Relaxed point defects in W28Mo3N48 (P31m)

Each is one defect in a periodic cell, named by the atoms that it adds and removes. Nearby atoms may have rearranged, and its site needn't be the most stable one. Unless it was free, the lattice is the bulk crystal's, which may come from another functional.

One interstitial H atom (HMo3N48W28), relaxed in r2SCAN with the lattice free:
80
Lattice="4.995 8.6517 -0.0032 4.9956 -8.6519 0.0016 0.0016 0.0028 -10.0319" pbc="T T T"
N 5.889 -4.323 -8.794
N 3.301 -2.943 -8.787
N 5.792 -1.394 -8.789
N 3.4 -0.004 -8.814
N 5.793 1.386 -8.788
N 3.304 2.937 -8.795
N 8.289 2.941 -8.816
N 5.89 4.318 -8.79
N 3.297 5.708 -8.802
N 8.323 -0.017 -8.675
N 0.83 1.435 -8.673
N 5.816 7.198 -8.677
Mo 1.692 -0.006 -7.553
Mo 9.142 1.461 -7.554
W 4.217 -4.332 -7.531
W 6.633 -2.838 -7.525
W 4.133 -1.493 -7.531
W 6.733 -0.006 -7.522
W 4.133 1.485 -7.532
W 1.628 2.818 -7.532
W 6.633 2.832 -7.533
W 4.219 4.324 -7.526
W 6.621 5.826 -7.524
Mo 4.145 7.177 -7.528
N 5.879 -4.328 -6.266
N 3.31 -2.936 -6.262
N 5.792 -1.4 -6.263
N 3.397 -0.003 -6.28
N 5.795 1.397 -6.264
N 3.305 2.926 -6.267
N 8.291 2.938 -6.282
N 5.884 4.314 -6.265
N 3.295 5.706 -6.264
N 8.368 -0.003 -6.226
N 0.811 1.403 -6.233
N 5.806 7.244 -6.228
W 0.013 0.02 -5.08
W 2.508 -4.326 -5.011
W 4.992 0.007 -5.013
W 2.496 4.32 -5.026
N 4.205 -7.269 -3.796
N 4.117 -4.32 -3.792
N 1.694 -2.927 -3.779
N 6.679 -2.937 -3.798
N 4.199 -1.399 -3.791
N 1.595 0.006 -3.797
N 6.611 0.003 -3.78
N 4.193 1.404 -3.793
N 1.69 2.925 -3.768
N 6.682 2.936 -3.792
N 4.11 4.314 -3.799
N 4.204 7.279 -3.732
W 3.368 -5.826 -2.524
W 5.782 -4.324 -2.514
W 3.364 -2.834 -2.522
W 0.876 -1.47 -2.487
W 5.862 -1.491 -2.522
W 3.263 0.002 -2.526
W 8.281 0.022 -2.489
W 0.85 1.47 -2.469
W 5.856 1.494 -2.523
W 3.357 2.844 -2.516
W 5.77 4.329 -2.524
W 3.35 5.799 -2.542
N 1.661 -0.012 -1.357
N 9.152 1.431 -1.358
N 4.107 -4.317 -1.253
N 6.693 -2.93 -1.253
N 4.203 -1.397 -1.257
N 4.201 1.396 -1.254
N 6.681 2.94 -1.259
N 4.109 4.33 -1.255
N 4.18 7.237 -1.311
N 1.699 -2.93 -1.238
N 6.606 0.004 -1.24
N 1.695 2.933 -1.231
H 4.205 7.281 -0.294
W 4.987 -0.004 -0.02
W 2.495 4.319 -0.01
W 7.496 4.315 -0.022
